Relaxed point defects in Zn2TiO4 (P4322)

Each is one defect in a periodic cell, named by the atoms that it adds and removes. Nearby atoms may have rearranged, and its site needn't be the most stable one. Unless it was free, the lattice is the bulk crystal's, which may come from another functional.

Mg in place of one Ti atom (MgO64Ti15Zn32), relaxed in r2SCAN:
112
Lattice="6 6 -8.379 6 -6 -8.379 -6 6 -8.379" pbc="T T T"
Zn 6.004 4.57 -20.975
O 4.403 5.869 -20.974
O 4.421 3.127 -20.856
O 3.084 4.416 -19.012
Ti 4.524 2.98 -18.894
O 5.863 4.415 -18.909
Zn 4.56 5.983 -18.864
O 5.839 1.538 -18.836
O 3.132 1.635 -18.798
O 9.108 1.59 -18.709
O 3.089 7.562 -18.721
Zn 1.546 10.338 -17.86
Zn 1.508 4.481 -17.815
O 4.52 2.959 -16.926
O 7.537 0.195 -16.783
Ti 8.998 1.455 -16.758
Mg 2.999 1.73 -16.759
Zn 6.063 1.661 -16.82
O 1.577 6.125 -16.752
O 4.421 6.125 -16.764
Ti 2.999 7.387 -16.758
O 10.461 0.196 -16.733
Zn -0.003 7.454 -16.739
O 1.478 2.959 -16.593
O 7.626 2.953 -16.625
O 1.59 8.853 -16.604
Zn 4.49 4.48 -15.702
O 8.891 1.589 -14.807
O 2.909 7.562 -14.795
Zn 1.589 0.025 -14.67
Zn 7.43 0.014 -14.694
O 0.16 1.538 -14.681
O 2.867 1.635 -14.72
O 6.106 1.592 -14.732
Zn 1.436 5.983 -14.653
O 0.216 10.46 -14.709
O 8.9 -1.575 -14.553
Ti 1.475 2.98 -14.624
Ti 7.424 3.006 -14.649
O 0.134 4.415 -14.607
O 6.147 4.42 -14.649
O 0.136 7.591 -14.641
Ti 1.442 8.98 -14.638
O 2.913 4.415 -14.505
Zn -1.507 1.52 -13.643
Zn 4.466 1.528 -13.62
Zn -1.531 7.523 -13.612
Zn 4.483 7.503 -13.615
O 1.579 3.127 -12.662
O 7.573 3.071 -12.721
O 1.575 9.083 -12.685
Zn 5.995 -1.445 -12.586
Ti 9 -1.412 -12.594
O 1.608 -0.143 -12.559
O 4.415 -0.146 -12.567
O 7.574 -0.135 -12.599
Zn 6.003 4.554 -12.551
O -1.609 5.857 -12.578
Ti 2.993 -1.438 -12.537
O -1.576 3.083 -12.452
Zn -0.005 4.57 -12.542
Ti 2.998 4.59 -12.543
O 1.595 5.869 -12.543
O 4.425 5.865 -12.539
O 4.426 -2.929 -12.417
O 4.42 3.108 -12.411
Zn 1.53 1.523 -11.526
Zn 7.515 1.503 -11.523
Zn 1.507 7.52 -11.494
O -2.932 4.334 -10.681
O 3.1 -1.596 -10.599
O 3.098 4.426 -10.585
Ti 4.576 -2.994 -10.489
O 5.851 -1.579 -10.489
Zn 4.548 0.006 -10.473
O -0.139 1.591 -10.498
O 5.859 1.601 -10.463
Ti -1.444 2.98 -10.499
Ti 4.563 3.006 -10.464
Zn -1.59 6.026 -10.468
O 5.894 -4.407 -10.406
O 5.87 4.425 -10.438
O -0.218 4.46 -10.428
Zn 4.57 6.014 -10.443
O 3.104 1.6 -10.335
Zn 1.492 -1.487 -9.454
Zn 1.487 4.507 -9.434
O 4.372 -3.047 -8.514
O -1.593 2.853 -8.533
O 4.41 2.921 -8.504
O 1.587 0.16 -8.386
O 4.41 0.16 -8.373
Ti 2.999 1.449 -8.379
Zn 0 1.454 -8.399
O -3.766 5.84 -8.355
O -2.234 5.84 -8.406
Zn 5.935 -4.338 -8.316
O 1.588 2.921 -8.256
Zn 4.506 -1.488 -7.306
Zn -1.547 4.338 -7.277
Zn 4.511 4.507 -7.325
O 2.895 1.599 -6.423
Zn 1.45 0.006 -6.286
O 0.139 1.6 -6.296
Ti 1.435 3.006 -6.296
O 0.129 4.425 -6.32
O 2.898 -1.596 -6.16
O -3.07 4.334 -6.078
O 1.579 3.108 -4.348
Ti 3.006 -1.438 -4.221
O 1.584 -0.147 -4.192
Zn 1.534 1.528 -3.139

Mg in place of one Ti atom (MgO64Ti15Zn32, charge +2), loosely relaxed in r2SCAN:
112
Lattice="6 6 -8.379 6 -6 -8.379 -6 6 -8.379" pbc="T T T"
Zn 4.456 7.501 -21.999
Ti 3.048 4.515 -20.988
O 4.428 5.846 -20.954
Zn 6.015 4.515 -20.933
O 4.448 3.105 -20.821
O 3.119 4.378 -18.999
O 5.864 1.571 -18.876
O 5.882 4.413 -18.859
Zn 4.54 5.979 -18.86
O 3.193 1.465 -18.755
Ti 4.606 3.013 -18.814
O 9.062 1.564 -18.727
O 3.079 7.59 -18.708
Zn 1.485 9.993 -18.136
Zn 1.523 4.742 -17.97
Zn 7.53 4.467 -17.799
O 1.42 2.18 -17.325
O 4.515 2.946 -16.903
O 4.487 0.041 -16.8
O 7.566 0.11 -16.756
O 10.374 0.099 -16.766
Zn 5.965 1.398 -16.758
Ti 8.894 1.439 -16.792
Mg 3.217 1.494 -16.692
O 4.418 6.119 -16.749
O 1.578 6.201 -16.723
Ti 3.062 7.428 -16.699
Zn -0.014 7.455 -16.73
O 7.571 2.875 -16.618
O 1.606 8.909 -16.607
O 1.692 3.32 -16.525
Zn 4.499 4.465 -15.686
O 2.793 1.518 -14.774
O 8.894 1.566 -14.813
O 2.917 7.602 -14.786
Zn 7.463 -0.036 -14.657
O 0.135 1.581 -14.714
Zn 1.427 5.992 -14.67
Ti 1.434 9.023 -14.67
O 0.201 10.496 -14.723
O 6.128 1.561 -14.639
Ti 7.414 2.945 -14.631
O 0.15 4.371 -14.616
O 6.153 4.389 -14.631
O 0.147 7.622 -14.647
O 2.916 -1.563 -14.526
Zn 1.472 0.042 -14.482
Ti 1.494 2.965 -14.465
O 2.909 4.348 -14.483
Zn 4.439 1.482 -13.631
Zn -1.502 7.513 -13.58
O 7.609 3.068 -12.693
O 1.592 9.094 -12.726
Ti 3.03 -1.466 -12.574
Zn 6.016 -1.473 -12.576
O 7.605 -0.196 -12.569
O 1.558 3.069 -12.616
Zn 5.992 4.539 -12.587
O 1.58 5.843 -12.591
O 4.404 5.853 -12.578
O 1.594 -0.174 -12.49
O 4.42 -0.159 -12.549
Zn -0.016 4.558 -12.547
Ti 3.023 4.604 -12.524
O -1.58 5.853 -12.536
O 4.408 -2.921 -12.443
O -1.568 3.073 -12.439
O 4.366 3.066 -12.437
Zn 7.534 1.454 -11.564
Zn 1.497 7.516 -11.556
Zn 1.517 1.456 -11.44
O 3.103 -1.639 -10.605
O -2.896 4.382 -10.628
O 3.08 4.41 -10.593
Ti 4.555 -3.026 -10.486
O 5.858 -1.632 -10.492
Zn 4.531 -0.041 -10.455
O -0.149 1.573 -10.454
O 5.883 1.583 -10.485
Ti -1.453 2.95 -10.499
Ti 4.527 2.908 -10.505
O -0.178 4.437 -10.482
O 5.823 4.39 -10.527
Zn 4.489 5.938 -10.445
Zn -1.481 5.972 -10.427
O 3.112 1.562 -10.329
Zn 1.479 4.439 -9.413
O 4.39 -3.112 -8.531
O -1.581 2.873 -8.519
O 4.43 2.876 -8.525
O 1.609 0.123 -8.38
O 4.432 0.112 -8.379
Zn 0.027 1.433 -8.378
Ti 3.02 1.413 -8.322
Zn 5.749 -4.572 -8.247
O 1.607 2.875 -8.233
Zn 4.509 -1.548 -7.326
Zn 4.49 4.443 -7.342
Zn -1.502 4.459 -7.347
O 2.932 1.555 -6.408
Zn 1.463 -0.037 -6.293
O 0.156 1.547 -6.285
Ti 1.423 2.963 -6.26
O 0.155 4.369 -6.269
O 2.92 4.372 -6.153
O 2.919 -1.616 -6.15
Zn -1.497 1.515 -5.24
O 1.618 3.045 -4.314
Ti 3.007 -1.432 -4.238
O 1.599 -0.172 -4.18
Zn 1.533 1.487 -3.081
O -0.234 1.469 -2.164

Mg in place of one Ti atom (MgO64Ti15Zn32, charge -1, atomic moments summing to 0.9 μB), relaxed in r2SCAN:
112
Lattice="6 6 -8.379 6 -6 -8.379 -6 6 -8.379" pbc="T T T"
Zn 4.466 7.528 -21.989
O 4.393 5.872 -20.961
Ti 3.028 4.552 -20.945
Zn 6.004 4.555 -20.945
O 4.419 3.124 -20.85
O 3.082 4.413 -18.999
O 5.889 1.607 -18.88
O 5.852 4.437 -18.904
O 3.148 1.601 -18.804
Ti 4.547 2.947 -18.833
Zn 4.539 5.983 -18.847
O 9.101 1.595 -18.708
O 3.091 7.577 -18.716
Zn 1.52 4.476 -17.799
Zn 7.482 4.472 -17.839
O 4.495 2.944 -16.917
O 4.489 0.128 -16.797
O 7.58 0.151 -16.762
O 10.419 0.151 -16.755
Zn 0.033 1.46 -16.764
Mg 3 1.511 -16.758
Zn 5.967 1.46 -16.752
Ti 9 1.451 -16.758
O 1.584 6.15 -16.768
Ti 2.999 7.433 -16.758
O 1.511 0.127 -16.719
O 4.413 6.15 -16.748
O 1.505 2.944 -16.6
O 7.573 2.891 -16.634
O 1.589 8.902 -16.616
Zn 4.479 4.476 -15.717
O 8.899 1.595 -14.808
O 2.907 7.578 -14.8
Zn 1.509 0.014 -14.699
Zn 7.464 -0.002 -14.654
O 2.853 1.6 -14.712
O 6.139 1.58 -14.651
Ti 1.453 2.947 -14.684
O 6.148 4.411 -14.666
Zn 1.459 5.983 -14.669
O 0.145 7.586 -14.655
Ti 1.434 8.995 -14.663
O 0.16 10.414 -14.65
O 0.111 1.607 -14.636
Ti 7.419 2.999 -14.65
O 0.147 4.437 -14.613
O 2.916 4.413 -14.518
Zn 4.453 1.513 -13.621
Zn -1.519 7.517 -13.598
Zn 4.487 7.501 -13.618
O 1.579 3.124 -12.666
O 7.574 3.084 -12.706
O 1.619 9.091 -12.714
Ti 3.007 -1.435 -12.586
Zn 6.018 -1.45 -12.567
O 4.427 -0.155 -12.566
O 1.603 -0.146 -12.585
O 7.587 -0.148 -12.577
Zn 5.98 4.55 -12.57
Ti -3.009 4.564 -12.551
Zn -0.006 4.554 -12.572
Ti 2.97 4.552 -12.572
O -1.605 5.854 -12.551
O 1.605 5.872 -12.555
O 4.411 5.853 -12.56
O 4.426 -2.916 -12.432
O -1.62 3.091 -12.424
O 4.414 3.088 -12.422
Zn 1.518 1.517 -11.539
Zn 7.511 1.501 -11.519
Zn 1.533 7.529 -11.527
O 3.094 -1.606 -10.616
O -2.936 4.387 -10.605
O 3.097 4.41 -10.594
O 5.86 -4.42 -10.488
Ti 4.581 -3.001 -10.489
O 5.851 -1.589 -10.471
Zn 4.529 -0.005 -10.473
O -0.147 1.586 -10.483
O 5.849 1.579 -10.467
Ti -1.437 2.995 -10.475
Ti 4.568 3.001 -10.476
O -0.162 4.414 -10.487
O 5.851 4.404 -10.467
Zn 4.536 5.998 -10.483
Zn -1.509 6.015 -10.439
O 3.09 1.581 -10.334
Zn -4.499 4.515 -9.393
Zn 1.501 4.482 -9.437
O 4.427 -3.11 -8.503
O -1.591 2.902 -8.521
O 4.41 2.899 -8.508
O 1.589 0.127 -8.388
O 4.408 0.127 -8.371
Zn 0.005 1.448 -8.389
Ti 2.999 1.42 -8.379
Zn 5.992 1.448 -8.37
O 1.588 2.899 -8.251
Zn -1.502 4.515 -7.366
Zn 4.516 -1.528 -7.299
Zn 4.497 4.481 -7.322
O 2.909 1.581 -6.424
Zn 1.469 -0.005 -6.286
O 0.149 1.579 -6.293
Ti 1.431 3.001 -6.283
O 0.148 4.404 -6.292
O -3.065 4.388 -6.154
O 2.901 4.409 -6.164
O 2.904 -1.606 -6.143
O 1.586 3.088 -4.336
O 1.572 -0.156 -4.192
Zn 1.548 1.513 -3.137

Mg in place of one Ti atom (MgO64Ti15Zn32, charge +1, atomic moments summing to 0.9 μB), loosely relaxed in r2SCAN:
112
Lattice="6 6 -8.379 6 -6 -8.379 -6 6 -8.379" pbc="T T T"
Zn 6.007 4.562 -20.973
O 4.409 5.867 -20.96
O 4.434 3.127 -20.852
O 3.09 4.394 -19.004
Ti 4.538 3.008 -18.893
O 5.875 4.417 -18.903
Zn 4.565 5.989 -18.862
O 5.836 1.539 -18.833
O 3.149 1.598 -18.8
O 9.11 1.588 -18.713
O 3.087 7.567 -18.722
Zn 1.536 10.314 -17.875
Zn 1.504 4.485 -17.815
O 4.521 2.956 -16.924
O 7.537 0.199 -16.783
Ti 8.999 1.453 -16.759
Mg 2.999 1.736 -16.76
Zn 6.066 1.663 -16.82
O 4.422 6.125 -16.771
Ti 2.999 7.385 -16.758
O 10.463 0.2 -16.733
O 1.576 6.125 -16.745
Zn -0.005 7.461 -16.737
O 1.477 2.955 -16.594
O 7.63 2.954 -16.622
O 1.59 8.852 -16.606
Zn 4.495 4.484 -15.703
O 8.889 1.588 -14.802
O 2.911 7.566 -14.794
Zn 1.581 0.028 -14.652
Zn 7.43 0.015 -14.697
O 0.165 1.538 -14.686
O 2.849 1.596 -14.717
O 6.099 1.59 -14.737
Ti 7.425 3.006 -14.651
Zn 1.432 5.99 -14.655
O 0.236 10.488 -14.71
Ti 1.459 3.013 -14.625
O 0.122 4.417 -14.614
O 6.144 4.419 -14.643
O 0.135 7.603 -14.639
Ti 1.454 8.972 -14.635
O 8.91 -1.57 -14.549
O 2.908 4.393 -14.514
Zn -1.505 1.515 -13.643
Zn 4.467 1.523 -13.62
Zn -1.532 7.521 -13.611
Zn 4.489 7.502 -13.613
O 1.565 3.126 -12.666
O 7.576 3.071 -12.72
O 1.576 9.082 -12.688
Zn 6.001 -1.448 -12.583
Ti 9 -1.406 -12.604
O 1.605 -0.148 -12.559
O 4.416 -0.146 -12.564
O 7.581 -0.136 -12.596
Zn 5.997 4.551 -12.555
O -1.606 5.852 -12.579
O 1.59 5.867 -12.558
Ti 3.006 -1.442 -12.533
Zn -0.008 4.562 -12.542
Ti 2.999 4.593 -12.533
O 4.417 5.864 -12.543
O 4.424 -2.929 -12.418
O -1.577 3.082 -12.45
O 4.411 3.105 -12.417
Zn 1.53 1.52 -11.527
Zn 7.51 1.502 -11.525
Zn 1.505 7.516 -11.495
O -2.935 4.341 -10.681
O 3.105 -1.596 -10.597
O 3.088 4.431 -10.589
Ti 4.575 -2.992 -10.488
O 5.854 -1.58 -10.495
Zn 4.55 0.005 -10.467
O -0.138 1.602 -10.499
O 5.86 1.605 -10.463
Ti -1.455 2.972 -10.503
Ti 4.559 2.998 -10.466
O 5.863 4.43 -10.45
Zn -1.583 6.029 -10.487
O 5.9 -4.409 -10.4
O -0.237 4.486 -10.427
Zn 4.569 6.016 -10.441
O 3.103 1.604 -10.336
Zn 1.508 -1.483 -9.443
Zn 1.475 4.513 -9.433
O 4.369 -3.046 -8.517
O -1.592 2.851 -8.531
O 4.41 2.928 -8.506
O 1.586 0.166 -8.385
O 4.412 0.166 -8.374
Zn 0.002 1.462 -8.402
Ti 2.999 1.457 -8.378
O -3.751 5.829 -8.354
O -2.251 5.83 -8.403
Zn 5.933 -4.337 -8.318
O 1.589 2.928 -8.254
Zn 4.488 -1.482 -7.317
Zn -1.538 4.314 -7.263
Zn 4.523 4.513 -7.326
O 2.896 1.603 -6.422
Zn 1.447 0.005 -6.291
O 0.139 1.604 -6.296
Ti 1.439 2.999 -6.293
O 0.135 4.43 -6.309
O 2.893 -1.596 -6.161
O -3.067 4.341 -6.077
O 1.588 3.106 -4.344
Ti 2.994 -1.443 -4.225
O 1.583 -0.147 -4.193
Zn 1.532 1.524 -3.139

Mg in place of one Ti atom (MgO160Ti39Zn80, charge -2), relaxed in r2SCAN:
280
Lattice="6 12.0001 -8.379 6 12.0001 8.379 12.0001 -6 -8.379" pbc="T T T"
O 18.11 7.609 -14.628
Zn 16.467 7.528 -13.614
O 13.583 9.1 -12.706
Ti 14.999 4.575 -12.565
O 13.584 5.862 -12.567
O 16.401 5.866 -12.562
Zn 18.004 10.546 -12.582
O 16.406 3.106 -12.431
O 16.385 9.094 -12.416
Zn 13.524 1.505 -11.535
Zn 13.513 7.528 -11.519
O 15.093 4.416 -10.609
O 15.086 10.415 -10.603
O 11.858 4.415 -10.472
Zn 10.538 6.004 -10.473
Zn 16.543 6.01 -10.47
O 11.853 7.58 -10.477
O 17.857 7.594 -10.475
Ti 10.564 9.006 -10.476
Ti 16.569 9.008 -10.474
O 11.855 10.395 -10.491
O 17.851 10.421 -10.467
Zn 16.545 12.009 -10.466
O 15.097 1.599 -10.34
O 15.089 7.595 -10.332
O 21.093 13.608 -10.328
Zn 13.526 -1.525 -9.428
Zn 13.52 4.488 -9.426
Zn 13.499 10.496 -9.425
Zn 19.524 10.486 -9.429
O 10.417 2.902 -8.518
O 16.41 2.915 -8.522
O 10.41 8.891 -8.52
O 16.405 8.909 -8.514
O 16.413 14.912 -8.514
O 22.414 14.916 -8.512
Zn 12.059 -4.56 -8.395
O 10.416 0.139 -8.377
O 13.589 0.16 -8.393
Ti 15.003 1.429 -8.381
Zn 12.006 1.453 -8.38
O 10.416 6.14 -8.376
O 13.59 6.148 -8.38
O 16.414 6.151 -8.377
Ti 9.002 7.438 -8.378
Ti 15.001 7.442 -8.375
Zn 12.001 7.454 -8.383
Zn 18.008 7.46 -8.381
O 10.489 12.109 -8.421
O 13.599 12.147 -8.371
O 16.416 12.156 -8.376
O 19.59 12.153 -8.378
Zn 11.94 13.437 -8.362
Ti 14.985 13.439 -8.376
Ti 21.004 13.44 -8.38
Zn 18.003 13.462 -8.375
O 7.509 12.112 -8.336
O 13.592 2.917 -8.239
O 7.595 8.896 -8.238
O 13.587 8.912 -8.241
O 19.591 14.917 -8.241
Zn 10.475 10.527 -7.375
Zn 10.525 -1.528 -7.312
Zn 10.488 4.481 -7.336
Zn 16.48 4.485 -7.337
Zn 16.474 10.491 -7.339
Zn 16.48 16.484 -7.332
Zn 22.499 16.497 -7.328
O 8.914 1.587 -6.423
O 14.904 1.598 -6.421
O 8.905 7.574 -6.419
O 14.906 7.594 -6.421
O 14.906 13.596 -6.419
O 20.906 13.608 -6.425
Ti 13.461 -3.06 -6.33
Zn 13.45 -0.016 -6.286
O 12.144 1.595 -6.283
Ti 7.431 2.998 -6.284
Ti 13.434 2.998 -6.286
O 6.15 4.411 -6.288
O 12.148 4.418 -6.286
Zn 7.461 5.996 -6.288
Zn 13.463 6 -6.283
O 6.15 7.582 -6.285
O 12.146 7.582 -6.283
O 18.147 7.586 -6.291
Ti 7.434 9.007 -6.282
Ti 13.418 9.008 -6.285
Ti 19.435 9.011 -6.278
O 6.143 10.399 -6.263
O 12.137 10.403 -6.277
O 18.135 10.412 -6.298
Zn 7.501 12.015 -6.347
Zn 13.44 11.998 -6.284
Zn 19.463 11.997 -6.282
O 8.857 13.615 -6.322
O 18.147 13.594 -6.282
Ti 13.417 15 -6.287
Ti 19.434 15.005 -6.283
O 12.147 16.421 -6.276
O 18.144 16.418 -6.286
Zn 19.458 18.002 -6.289
O 12.145 -1.557 -6.238
O 8.914 4.406 -6.152
O 12.149 13.594 -6.245
O 8.912 -1.594 -6.146
O 14.908 4.415 -6.146
O 8.927 10.374 -6.135
O 14.899 10.413 -6.15
O 14.909 16.413 -6.142
O 20.91 16.417 -6.146
Zn 10.486 1.515 -5.231
Zn 4.485 7.538 -5.248
Zn 10.477 7.523 -5.242
Zn 16.488 7.526 -5.242
Zn 10.45 13.523 -5.243
Zn 16.479 13.523 -5.243
O 7.616 3.091 -4.34
O 13.588 3.109 -4.326
O 7.593 9.091 -4.319
O 13.588 9.098 -4.326
O 7.584 15.141 -4.285
O 13.596 15.103 -4.319
O 19.589 15.1 -4.326
Zn 5.99 -1.439 -4.186
Ti 8.999 -1.429 -4.184
O 7.589 -0.142 -4.195
O 10.406 -0.137 -4.176
O 13.6 -0.113 -4.168
Zn 5.991 4.541 -4.18
Ti 8.999 4.568 -4.193
Zn 11.997 4.555 -4.19
Ti 15.001 4.572 -4.187
O 4.399 5.885 -4.214
O 7.594 5.855 -4.195
O 10.415 5.859 -4.191
O 13.589 5.862 -4.186
O 16.41 5.861 -4.195
Zn 11.993 10.55 -4.186
Zn 6 10.567 -4.194
Ti 8.996 10.574 -4.199
Ti 15.001 10.568 -4.19
Zn 18.002 10.557 -4.196
O 7.592 11.855 -4.192
O 10.415 11.854 -4.179
O 13.585 11.857 -4.187
O 16.407 11.864 -4.197
O 19.582 11.858 -4.209
Ti 8.97 16.563 -4.197
Zn 11.99 16.557 -4.185
Ti 14.993 16.569 -4.192
Zn 17.995 16.554 -4.19
O 10.417 17.861 -4.171
O 13.59 17.862 -4.182
O 16.412 17.856 -4.193
O 4.414 3.135 -4.096
O 10.419 3.097 -4.05
O 16.403 3.095 -4.052
O 16.404 9.104 -4.061
O 16.414 15.096 -4.053
O 10.415 9.088 -4.044
O 10.415 15.103 -4.039
Zn 7.523 13.536 -3.164
Zn 7.529 1.525 -3.149
Zn 13.521 1.541 -3.135
Zn 7.517 7.514 -3.147
Zn 13.517 7.526 -3.141
Zn 13.513 13.523 -3.144
Zn 13.517 19.528 -3.136
O 3.088 4.437 -2.248
O 9.093 4.41 -2.233
O 15.095 4.419 -2.232
O 9.098 10.406 -2.228
O 15.093 10.416 -2.238
O 9.109 16.419 -2.211
O 15.102 16.406 -2.231
O 3.144 1.613 -2.058
O 5.89 1.604 -2.13
O 11.86 1.6 -2.089
Ti 4.54 2.937 -2.051
Ti 10.568 3.008 -2.089
O 5.855 4.44 -2.143
O 11.857 4.422 -2.09
Zn 4.552 5.986 -2.098
Zn 10.539 6.006 -2.095
Zn 16.557 6.01 -2.094
O 5.858 7.596 -2.097
O 11.856 7.589 -2.093
O 17.853 7.599 -2.135
Ti 4.57 9 -2.096
Ti 10.567 9.007 -2.096
Ti 16.584 9.004 -2.093
O 5.854 10.421 -2.097
O 11.857 10.414 -2.085
O 17.852 10.426 -2.103
Zn 10.54 12.008 -2.093
Zn 16.542 12.005 -2.098
O 11.858 13.59 -2.087
O 17.861 13.59 -2.102
Ti 10.567 15.013 -2.099
Ti 16.574 15 -2.098
O 11.865 16.414 -2.082
Zn 10.538 18.005 -2.096
O 11.855 19.591 -2.09
Ti 10.579 21.011 -2.089
Zn 4.502 0.012 -2.03
O 9.103 1.597 -1.956
O 9.093 7.588 -1.959
O 15.092 7.599 -1.96
O 9.095 13.594 -1.956
O 15.097 13.591 -1.958
O 15.093 19.574 -1.959
Zn 7.478 4.465 -1.073
Zn 7.52 10.482 -1.053
Zn 13.521 4.495 -1.044
Zn 13.526 10.482 -1.05
Zn 13.529 16.479 -1.047
Zn 13.517 22.532 -1.007
O 4.48 2.959 -0.162
O 10.406 8.9 -0.135
O 16.409 8.908 -0.144
O 10.414 14.902 -0.13
Mg 2.999 1.466 -0.001
O 7.589 6.134 -0.008
O 10.415 6.146 0.003
O 16.399 6.148 -0.004
O 4.414 6.159 0.011
O 13.585 6.155 -0.001
Ti 8.994 7.424 -0.004
Ti 15.015 7.441 -0.002
Zn 6.005 7.452 -0.002
Zn 12.004 7.46 0
O 7.591 12.142 -0.002
O 10.413 12.142 0.003
O 13.591 12.144 -0.001
Ti 9.003 13.439 0.002
Ti 15.008 13.426 0.004
Zn 12.003 13.455 0.003
O 13.591 18.139 -0.003
O 10.414 18.152 0.005
Zn 12.009 19.455 0.003
O 7.591 2.908 0.144
O 7.589 8.902 0.133
O 13.588 8.913 0.139
O 7.592 14.905 0.132
O 13.601 14.902 0.138
O 1.521 2.964 0.16
Zn 4.477 4.471 1.042
Zn 10.478 10.477 1.045
Zn 10.483 16.482 1.048
O 8.9 7.584 1.954
O 14.894 7.593 1.957
O 8.907 13.591 1.958
Zn 7.455 5.997 2.094
O 6.141 7.586 2.093
O 12.141 7.591 2.096
Ti 7.429 9.002 2.097
Ti 13.431 9.005 2.096
O 6.14 10.412 2.087
O 12.141 10.417 2.094
Zn 7.462 11.999 2.093
Zn 13.463 11.996 2.094
O 12.146 13.585 2.101
O 2.915 4.437 2.246
O 8.902 10.401 2.229
O 8.895 16.416 2.211
Zn 10.476 7.517 3.138
Zn 4.478 7.505 3.151
Zn 10.477 13.526 3.167
O 7.579 9.087 4.044
O 7.584 15.104 4.039
Zn 5.995 10.547 4.186
Ti 8.998 10.571 4.201
O 7.58 11.85 4.18
O 10.403 11.851 4.197
Ti 9.03 16.561 4.195
O 10.402 9.087 4.32
Zn 7.553 13.522 5.24
O 9.069 10.37 6.137
O 5.855 10.412 6.276
